Relaxed point defects in ThTi2O6 (P-31m)

Each is one defect in a periodic cell, named by the atoms that it adds and removes. Nearby atoms may have rearranged, and its site needn't be the most stable one. Unless it was free, the lattice is the bulk crystal's, which may come from another functional.

One O vacancy (O47Th8Ti16), loosely relaxed in r2SCAN:
71
Lattice="0 0 -9.9855 -5.1112 -8.8529 0 -10.2224 0 0" pbc="T T T"
Th -10.466 -8.837 -9.964
Th -12.772 -4.574 -9.977
Th -7.717 -4.268 -9.971
O -6.053 -7.383 -8.615
O -11.117 -7.112 -8.589
O -13.732 -6.307 -8.635
O -8.546 -5.956 -8.584
O -5.8 -4.531 -8.604
O -10.863 -4.312 -8.607
O -3.437 -2.914 -8.587
O -8.624 -2.507 -8.64
O -6.003 -1.707 -8.583
O -0.945 -1.479 -8.611
O -3.418 -0.008 -8.581
Ti -7.703 -7.383 -7.621
Ti -2.595 -1.484 -7.623
Ti -5.105 -5.987 -7.545
Ti -10.23 -5.836 -7.484
Ti -5.129 -3.013 -7.504
Ti -10.204 -2.858 -7.522
Ti -12.726 -7.359 -7.299
Ti -7.609 -1.462 -7.294
O -4.346 -4.571 -6.478
O -9.418 -4.277 -6.474
O -14.395 -7.397 -6.427
O -9.276 -7.113 -6.397
O -6.678 -6.161 -6.428
O -11.807 -5.899 -6.378
O -6.705 -2.927 -6.383
O -11.788 -2.714 -6.429
O -4.161 -1.759 -6.396
O -9.281 -1.448 -6.412
O -2.065 -0.009 -6.408
O -11.903 -8.839 -6.343
Th -5.364 -8.837 -4.979
Th -7.65 -4.602 -4.99
Th -2.584 -4.246 -4.99
Th -4.853 -0.01 -4.981
O -11.163 -7.377 -3.56
O -6.059 -7.092 -3.588
O -8.631 -6.152 -3.573
O -3.468 -5.955 -3.591
O -10.928 -4.53 -3.598
O -5.782 -4.311 -3.594
O -8.578 -2.909 -3.593
O -3.516 -2.673 -3.568
O -11.164 -1.732 -3.589
O -6.049 -1.482 -3.55
O -8.519 -0.007 -3.601
O -8.153 -8.841 -3.54
Ti -12.845 -7.385 -2.607
Ti -7.728 -1.482 -2.605
Ti -10.234 -5.998 -2.495
Ti -5.114 -5.798 -2.508
Ti -10.232 -3.045 -2.529
Ti -5.11 -2.85 -2.466
Ti -7.615 -7.354 -2.352
Ti -2.503 -1.47 -2.354
O -6.763 -8.84 -1.377
O -9.275 -7.326 -1.388
O -4.229 -7.152 -1.437
O -11.845 -6.148 -1.416
O -6.766 -5.904 -1.41
O -9.541 -4.516 -1.421
O -4.393 -4.334 -1.414
O -11.876 -2.922 -1.413
O -6.732 -2.722 -1.411
O -9.333 -1.716 -1.436
O -4.162 -1.507 -1.38
O -7.259 -0.005 -1.349
Th -9.969 -0.01 -0.013

One O vacancy (O47Th8Ti16, charge +1, atomic moments summing to 0.6 μB), loosely relaxed in r2SCAN:
71
Lattice="0 0 -9.9855 -5.1112 -8.8529 0 -10.2224 0 0" pbc="T T T"
Th -10.416 -8.834 -9.983
O -6.051 -7.38 -8.611
O -11.151 -7.143 -8.551
O -13.72 -6.297 -8.623
O -8.56 -5.983 -8.606
O -5.808 -4.521 -8.609
O -10.848 -4.322 -8.62
O -3.466 -2.897 -8.606
O -8.615 -2.497 -8.626
O -0.952 -1.497 -8.609
O -3.398 -0.012 -8.584
O -6.043 -1.672 -8.545
Ti -7.692 -7.398 -7.601
Ti -5.11 -5.987 -7.553
Ti -2.59 -1.482 -7.601
Ti -10.172 -5.828 -7.521
Ti -5.09 -3.018 -7.541
Ti -10.21 -2.858 -7.521
Ti -12.692 -7.271 -7.25
Ti -7.587 -1.539 -7.244
O -4.369 -4.546 -6.483
O -9.424 -4.3 -6.483
O -11.948 -8.834 -6.4
O -14.384 -7.37 -6.417
O -9.279 -7.12 -6.403
O -6.682 -6.161 -6.434
O -11.811 -5.88 -6.374
O -6.715 -2.932 -6.369
O -11.8 -2.734 -6.439
O -4.169 -1.754 -6.4
O -9.282 -1.462 -6.402
O -2.06 -0.016 -6.403
Th -5.343 -8.827 -4.973
Th -7.655 -4.62 -4.973
Th -2.606 -4.236 -4.973
Th -4.853 -0.01 -4.976
O -8.151 -8.837 -3.553
O -11.168 -7.386 -3.56
O -6.061 -7.084 -3.593
O -8.641 -6.162 -3.581
O -3.464 -5.964 -3.581
O -10.933 -4.53 -3.604
O -5.772 -4.31 -3.597
O -8.568 -2.911 -3.584
O -3.524 -2.657 -3.577
O -11.158 -1.726 -3.595
O -8.514 -0.01 -3.585
O -6.051 -1.475 -3.547
Ti -12.84 -7.39 -2.588
Ti -7.722 -1.482 -2.59
Ti -10.245 -5.99 -2.509
Ti -5.108 -5.801 -2.501
Ti -10.228 -3.044 -2.539
Ti -5.115 -2.856 -2.47
Ti -7.621 -7.346 -2.368
Ti -2.505 -1.475 -2.374
O -6.77 -8.838 -1.385
O -9.273 -7.324 -1.393
O -4.235 -7.154 -1.429
O -11.839 -6.151 -1.41
O -6.771 -5.903 -1.415
O -9.544 -4.519 -1.43
O -4.385 -4.331 -1.42
O -11.876 -2.914 -1.423
O -6.722 -2.724 -1.403
O -9.333 -1.728 -1.428
O -4.156 -1.506 -1.383
O -7.255 -0.008 -1.318
Th -12.761 -4.573 -0.006
Th -7.729 -4.261 0
Th -10.016 -0.021 -0.036
